Relaxed structures from a DFT study of a free-standing (100) film of 6 cation layers cut from θ (C2/m) Al2O3; indexed on a 11.8 × 2.9 × 5.6 Å cell, 2×1 cell, with 1 NH3 taken up on each face per 33 Å² cell

They can include metastable forms, forms that only their symmetry keeps from distorting, and reference structures, such as a clean host or a free molecule. Many lattices were held, and may come from another functional. Learned potentials proposed many of the starting structures, and made any amorphous part.

A film (24 Al, 6 H, 2 N and 36 O atoms), relaxed in r2SCAN+rVV10:
68
Lattice="5.8074 0 0 0 5.6099 0 0 0 33.9" pbc="T T F"
H 2.003 2.548 6.978
H 3.552 1.97 7.066
H 3.282 3.602 7.057
N 2.924 2.707 7.369
O 1.413 1.44 9.32
O 4.393 1.438 9.321
O 1.413 3.924 9.348
O 4.392 3.925 9.348
Al 2.898 2.681 9.443
Al 5.806 2.679 9.621
Al 1.44 5.493 10.19
Al 4.366 5.493 10.193
O 0 5.512 11.207
O 2.902 5.511 11.177
O 2.902 2.654 11.331
O 5.806 2.651 11.412
Al 1.471 2.686 12.344
Al 4.334 2.686 12.344
O 1.459 4.242 13.137
O 4.346 4.242 13.136
Al 2.902 5.418 13.061
Al 5.807 5.409 13.068
O 1.46 1.147 13.246
O 4.346 1.147 13.246
O 2.903 5.588 15.006
O 5.806 5.585 14.999
O 2.903 2.502 15.124
O 5.806 2.499 15.121
Al 1.452 1.318 15.176
Al 4.353 1.317 15.176
Al 2.903 4.057 15.933
Al 5.806 4.054 15.931
O 1.45 4.103 16.914
O 4.355 4.103 16.914
O 1.45 1.203 17.034
O 4.356 1.203 17.034
Al 2.903 1.248 18.016
Al 5.806 1.251 18.017
O 2.903 2.803 18.825
O 5.806 2.806 18.827
Al 1.452 3.988 18.773
Al 4.353 3.987 18.773
O 2.903 5.327 18.943
O 5.806 5.33 18.95
O 1.46 4.159 20.703
O 4.346 4.159 20.703
O 1.459 1.063 20.812
O 4.347 1.063 20.812
Al 2.903 5.497 20.888
Al 5.807 5.506 20.881
Al 1.472 2.619 21.604
Al 4.334 2.619 21.605
O 5.807 2.654 22.537
O 2.903 2.652 22.619
O 5.807 5.405 22.742
O 2.903 5.405 22.772
Al 1.44 5.423 23.758
Al 4.366 5.423 23.758
Al -0.001 2.626 24.327
Al 2.904 2.623 24.506
O 1.414 1.382 24.601
O 4.392 1.382 24.601
O 1.413 3.868 24.629
O 4.393 3.867 24.629
N 2.902 2.6 26.581
H 2.872 1.647 26.922
H 2.089 3.108 26.909
H 3.74 3.06 26.917

A film (24 Al, 6 H, 2 N and 36 O atoms), relaxed in r2SCAN+rVV10:
68
Lattice="5.8074 0 0 0 5.6099 0 0 0 34" pbc="T T F"
H 4.91 2.544 7.005
H 0.648 1.957 7.092
H 0.386 3.59 7.082
N 0.024 2.697 7.395
O 1.494 1.43 9.348
O 4.322 1.431 9.347
O 1.493 3.916 9.375
O 4.322 3.916 9.375
Al 5.806 2.673 9.47
Al 2.907 2.671 9.649
Al 1.467 5.485 10.22
Al 4.349 5.485 10.216
O 0.003 5.503 11.204
O 2.908 5.503 11.233
O 0.003 2.646 11.357
O 2.907 2.643 11.439
Al 1.435 2.678 12.371
Al 4.379 2.678 12.371
Al 0.003 5.41 13.088
Al 2.907 5.401 13.094
O 1.447 4.234 13.163
O 4.367 4.234 13.164
O 1.446 1.139 13.273
O 4.368 1.139 13.273
O 0.003 5.58 15.032
O 2.907 5.577 15.025
O 2.906 2.491 15.148
Al 1.453 1.31 15.202
Al 4.36 1.31 15.202
O 0.003 2.494 15.15
Al 0.002 4.05 15.959
Al 2.906 4.046 15.957
O 1.455 4.095 16.94
O 4.357 4.095 16.94
O 1.455 1.194 17.061
O 4.357 1.194 17.06
Al 0.002 1.239 18.042
Al 2.906 1.242 18.043
Al 1.453 3.979 18.798
Al 4.359 3.979 18.798
O 0.002 2.794 18.85
O 2.906 2.797 18.852
O 0.002 5.318 18.968
O 2.906 5.321 18.975
O 1.445 4.149 20.728
O 4.367 4.15 20.728
O 1.446 1.054 20.837
O 4.366 1.054 20.838
Al 0.002 5.488 20.913
Al 2.906 5.497 20.907
Al 1.434 2.61 21.63
Al 4.379 2.61 21.63
O 0.003 2.642 22.644
O 2.906 2.645 22.562
O 0.003 5.395 22.797
O 2.905 5.394 22.767
Al 1.465 5.412 23.784
Al 4.346 5.413 23.781
Al 2.906 2.617 24.353
Al 0.007 2.615 24.531
O 1.491 1.372 24.626
O 4.32 1.371 24.626
O 1.491 3.856 24.654
O 4.319 3.858 24.653
N 5.789 2.587 26.606
H 5.455 1.683 26.919
H 5.143 3.308 26.909
H 0.898 2.77 26.995
